Relaxed point defects in TeMgBa2O6 (Fm-3m)

Each is one defect in a periodic cell, named by the atoms that it adds and removes. Nearby atoms may have rearranged, and its site needn't be the most stable one. Unless it was free, the lattice is the bulk crystal's, which may come from another functional.

Te in place of one Ba atom (Ba11Mg6O36Te7, charge +1, atomic moments summing to 0.9 μB), loosely relaxed in r2SCAN:
60
Lattice="8.1375 4.0687 -4.0687 4.0687 -8.1375 -4.0687 -4.0687 -4.0687 -8.1375" pbc="T T T"
Ba 6.006 -6.075 -14.238
O 8.284 -6.024 -12.494
O 2.143 -8.087 -12.269
O 6.23 -4.122 -12.266
O 4.073 -2.024 -12.258
Te 4.053 -8.146 -12.2
O 6.012 -8.116 -12.215
O 4.076 -6.187 -12.223
Mg 4.036 -4.121 -12.211
O 0.201 -10.152 -11.776
O 4.096 -8.101 -10.295
O 8.119 -4.179 -10.339
O -0.042 -4.07 -10.253
Te 1.481 -10.73 -10.211
Ba 2.054 -6.12 -10.19
Ba 6.079 -6.107 -10.177
Ba 6.135 -2.133 -10.17
O 0.018 -7.996 -10.098
O 4.092 -4.046 -10.072
Ba 2 -2.064 -10.147
O 4.184 0.114 -10.029
O 6.178 0.151 -8.434
Mg 4.021 -8.177 -8.263
Te 0.037 -8.101 -8.204
O 4.075 -6.009 -8.157
O 2.143 -4.064 -8.159
O 10.187 -4.064 -8.194
O 0.046 -1.921 -8.188
O 8.07 -1.905 -8.194
O 1.946 -8.068 -8.111
O -0.032 -6.169 -8.094
O 8.14 -6.195 -8.127
Te 4.071 -4.083 -8.129
O 6.01 -4.082 -8.118
Mg 8.092 -4.097 -8.137
Mg 0.052 -4.008 -8.089
O 4.081 -2.143 -8.112
Mg 3.962 -0.097 -8.016
O -2.003 -3.871 -7.694
O 8.013 -0.017 -6.272
Ba 2.009 -6.071 -6.157
O 4.055 -4.121 -6.184
Ba 6.06 1.999 -6.213
O 4.113 -8.093 -6.087
Ba 6.132 -6.073 -6.079
Ba 6.101 -2.056 -6.097
Ba 2.001 -2.021 -6.099
O 0.142 -4.051 -6.025
O 8.163 -4.048 -6.021
O 4.102 0.041 -6.022
Te 8.031 3.962 -4.199
Te 0.032 -4.031 -4.13
O 4.068 -1.915 -4.098
O 2.138 0.013 -4.098
Te 4.063 0.012 -4.067
O 5.995 0.013 -4.053
O 1.963 -4.099 -4.018
Mg 4.13 -4.017 -4.024
O 0.067 -2.12 -4.041
Ba 2.071 -2.055 -2.091

Te in place of one Mg atom (Ba12Mg5O36Te7, charge +4), loosely relaxed in r2SCAN:
60
Lattice="8.1375 4.0687 -4.0687 4.0687 -8.1375 -4.0687 -4.0687 -4.0687 -8.1375" pbc="T T T"
Ba 6.098 -6.112 -14.239
Te 4.074 -8.136 -12.274
O 2.158 -8.137 -12.171
O 5.979 -8.135 -12.154
O 4.066 -6.228 -12.172
O 8.179 -5.979 -12.208
Mg 4.067 -4.072 -12.207
O 6.174 -4.067 -12.213
Te 8.079 -4.072 -12.206
O 4.067 -1.915 -12.238
Te 4.06 -0.007 -12.139
O -0.047 -4.074 -10.292
O 8.18 -4.07 -10.299
Ba 2.013 -10.198 -10.188
Ba 2.017 -6.081 -10.194
Ba 6.124 -6.08 -10.196
Ba 2.035 -2.034 -10.171
Ba 6.1 -2.039 -10.166
O 4.054 -0.001 -10.238
O 0.043 -8.137 -10.051
O 4.061 -8.136 -10.069
O 4.067 -4.105 -10.05
O -2.162 -4.075 -8.17
O 10.292 -4.077 -8.187
O 2.132 -8.143 -8.138
Te 4.067 -8.141 -8.135
O 0.043 -6.227 -8.142
O 4.062 -6.209 -8.141
O 8.094 -6.233 -8.138
Mg -0.002 -4.072 -8.138
O 2.159 -4.106 -8.14
O 5.98 -4.123 -8.142
Mg 8.136 -4.08 -8.145
Te 4.075 -4.004 -8.142
O 4.079 -2.103 -8.135
O 8.125 -1.97 -8.139
O 0.001 -1.912 -8.092
Te 8.129 -0.069 -8.133
Mg 4.067 0.005 -8.129
O 6.224 0.048 -8.132
O 4.073 -8.142 -6.205
O 4.071 -4.117 -6.228
O 8.137 0.031 -6.226
Ba 2.014 -6.092 -6.083
Ba 6.12 -6.089 -6.085
Ba 2.054 -2.055 -6.123
Ba 6.103 -2.037 -6.107
Ba 6.084 2.013 -6.083
O 8.147 -4.074 -6.037
O -0.003 -4.029 -5.979
O 4.024 -0.003 -5.976
O 4.064 -6.23 -4.111
Mg 4.067 -4.071 -4.069
O 1.908 -4.037 -4.065
O 0.005 -1.934 -4.069
O 4.021 -1.917 -4.067
O 1.934 0.001 -4.074
Te 4.123 -0.004 -4.068
O 6.028 -0.007 -4.066
Ba 2.043 -2.052 -2.017

Te in place of one Mg atom (Ba12Mg5O36Te7, charge +3, atomic moments summing to 0.9 μB), loosely relaxed in r2SCAN:
60
Lattice="8.1375 4.0687 -4.0687 4.0687 -8.1375 -4.0687 -4.0687 -4.0687 -8.1375" pbc="T T T"
Ba 6.1 -6.106 -14.243
Te 4.072 -8.135 -12.255
O 2.147 -8.137 -12.183
O 5.991 -8.134 -12.173
O 4.069 -6.216 -12.184
O 8.165 -5.99 -12.207
Mg 4.067 -4.071 -12.206
O 6.181 -4.069 -12.209
Te 8.094 -4.07 -12.209
O 4.065 -1.926 -12.23
Te 4.062 -0.007 -12.158
O -0.032 -4.071 -10.282
O 8.165 -4.072 -10.288
Ba 2.001 -10.209 -10.21
O 4.062 -8.138 -10.164
Ba 2.001 -6.071 -10.207
Ba 6.135 -6.073 -10.207
Ba 2.035 -2.037 -10.169
Ba 6.1 -2.033 -10.172
O 4.057 -0.004 -10.247
O 0.03 -8.141 -10.062
O 4.07 -4.095 -10.061
O -2.15 -4.075 -8.161
O 10.281 -4.077 -8.171
O 2.04 -8.142 -8.137
Te 4.067 -8.14 -8.138
O 0.031 -6.217 -8.136
O 8.107 -6.222 -8.138
O 4.062 -6.113 -8.139
Mg -0.002 -4.072 -8.138
O 2.148 -4.095 -8.141
O 5.991 -4.105 -8.144
Mg 8.137 -4.077 -8.143
Te 4.073 -4.023 -8.142
O 4.079 -2.112 -8.139
O 8.125 -1.962 -8.136
O 0.004 -1.922 -8.108
Te 8.131 -0.051 -8.133
Mg 4.067 0.002 -8.132
O 6.212 0.032 -8.132
O 4.073 -4.101 -6.217
O 8.134 0.021 -6.214
O 4.071 -8.143 -6.11
Ba 2.001 -6.068 -6.069
Ba 6.133 -6.071 -6.066
Ba 2.064 -2.074 -6.138
Ba 6.103 -2.04 -6.103
Ba 6.067 1.996 -6.068
O 8.147 -4.07 -6.028
O -0.007 -4.041 -5.989
O 4.038 -0.004 -5.988
O 4.061 -6.22 -4.099
Mg 4.067 -4.071 -4.069
O 1.918 -4.048 -4.065
O 0.004 -2.03 -4.067
O 4.035 -1.927 -4.07
O 2.027 -0.001 -4.069
Te 4.108 -0.005 -4.067
O 6.022 -0.006 -4.067
Ba 2.065 -2.072 -1.999

One O vacancy (Ba26Mg13O77Te13, charge +2), relaxed in r2SCAN:
129
Lattice="12.2062 0 -4.0687 4.0687 -12.2062 0 0 4.0687 -12.2062" pbc="T T T"
O 12.223 -4.076 -14.338
O 8.157 -0.002 -14.335
Ba 10.195 -6.086 -14.249
Ba 14.217 -6.047 -14.194
Ba 10.18 -2.049 -14.237
O 12.214 0.001 -14.152
Ba 10.147 1.975 -14.193
O 12.242 -8.137 -14.141
Mg 8.415 -8.136 -12.205
O 10.345 -8.136 -12.2
Te 12.269 -8.137 -12.209
O 14.204 -8.136 -12.236
O 4.2 -6.273 -12.206
O 12.251 -6.199 -12.207
O 8.09 -6.054 -12.204
O 6.198 -4.08 -12.204
Te 8.135 -4.084 -12.204
O 10.07 -4.109 -12.203
Mg 12.216 -4.064 -12.196
O 14.351 -4.065 -12.205
Mg 4.087 -4.01 -12.206
O 8.141 -2.146 -12.203
O 4.082 -1.91 -12.205
O 12.214 -1.941 -12.211
O 2.133 0.016 -12.206
Te 4.071 0.025 -12.204
O 6.007 0.047 -12.203
Mg 8.15 -0.008 -12.194
O 10.278 -0.007 -12.208
Te 12.214 -0.007 -12.209
O 12.217 1.936 -12.217
O 4.023 1.991 -12.205
O 8.183 2.132 -12.206
O 4.206 -8.139 -10.343
O 12.261 -8.135 -10.277
O 8.143 -4.084 -10.27
O 4.078 0.02 -10.27
O 12.219 -0.002 -10.278
Ba 10.205 -6.091 -10.162
Ba 14.262 -6.095 -10.16
Ba 2.047 -2.037 -10.171
Ba 6.114 -2.02 -10.17
Ba 10.176 -2.039 -10.179
Ba 6.141 2.021 -10.157
Ba 10.193 2.029 -10.165
O 8.09 -8.139 -10.124
Ba 6.133 -6.037 -10.106
O 4.078 -4.072 -10.081
O 12.216 -4.064 -10.07
O 8.163 -0.003 -10.064
Ba 2.065 1.965 -10.106
Te 8.138 -8.138 -8.158
O 10.073 -8.139 -8.185
Mg 12.218 -8.128 -8.151
O 8.145 -6.204 -8.155
Mg 12.223 -0.002 -8.185
O 4.076 2.132 -8.153
O 12.222 -10.269 -8.133
Mg 4.095 -8.138 -8.085
O 6.2 -8.139 -8.15
O 14.351 -8.135 -8.129
O 4.081 -6.008 -8.145
O 12.215 -6.002 -8.135
Te 4.081 -4.066 -8.135
O 6.02 -4.073 -8.145
Mg 8.149 -4.07 -8.137
O 10.276 -4.07 -8.138
Te 12.214 -4.067 -8.136
O 4.085 -2.132 -8.14
O 12.211 -2.126 -8.127
O 8.153 -1.941 -8.132
O 1.95 -0.001 -8.146
Mg 4.091 -0.01 -8.125
O 6.214 0 -8.138
Te 8.151 -0.003 -8.127
O 10.099 -0.002 -8.104
Ba 14.204 -10.122 -6.153
O 8.149 -8.139 -6.22
O 4.085 -4.069 -6.201
O 12.211 -4.062 -6.193
Ba 10.136 -2.087 -6.151
O 8.14 -0.002 -6.193
Ba 6.12 -10.173 -6.102
Ba 10.168 -10.169 -6.108
Ba 6.121 -6.102 -6.092
Ba 10.182 -6.116 -6.108
Ba 14.254 -6.104 -6.104
Ba 2.047 -2.035 -6.11
Ba 6.104 -2.037 -6.101
O 4.088 -8.14 -5.991
O 12.218 -8.145 -6.013
O 8.157 -4.071 -6.008
O 4.078 0 -5.987
O 12.339 -0.002 -5.934
O 8.143 -10.272 -4.052
O 4.079 -10.079 -4.053
O 12.213 -10.081 -4.07
O 14.168 -8.169 -4.072
Te 4.081 -8.135 -4.06
O 6.022 -8.142 -4.054
Mg 8.161 -8.129 -4.08
O 10.283 -8.14 -4.07
Te 12.22 -8.147 -4.073
O 4.086 -6.201 -4.057
O 12.233 -6.216 -4.072
O 8.165 -6.004 -4.068
O 1.949 -4.061 -4.06
Mg 4.095 -4.077 -4.074
O 6.219 -4.074 -4.067
Te 8.156 -4.07 -4.07
Mg 12.224 -4.124 -4.069
O 10.102 -4.048 -4.069
O 8.149 -2.134 -4.068
O 4.075 -1.935 -4.051
O 12.334 -1.868 -4.069
O 2.128 -0.001 -4.055
Mg 8.073 -0.002 -4.063
O 10.164 -0.002 -4.071
Te 12.002 -0.001 -4.069
Te 4.064 -0.001 -4.049
O 5.996 0 -4.022
Ba 6.133 -10.105 -2.097
O 4.079 -8.143 -2.118
Ba 2.064 -2.1 -2.098
O 4.019 0 -2.081
Ba 6.117 -6.089 -2.03
Ba 6.131 -2.051 -2.042
O 8.144 -8.151 -1.932
O 4.08 -4.048 -1.933
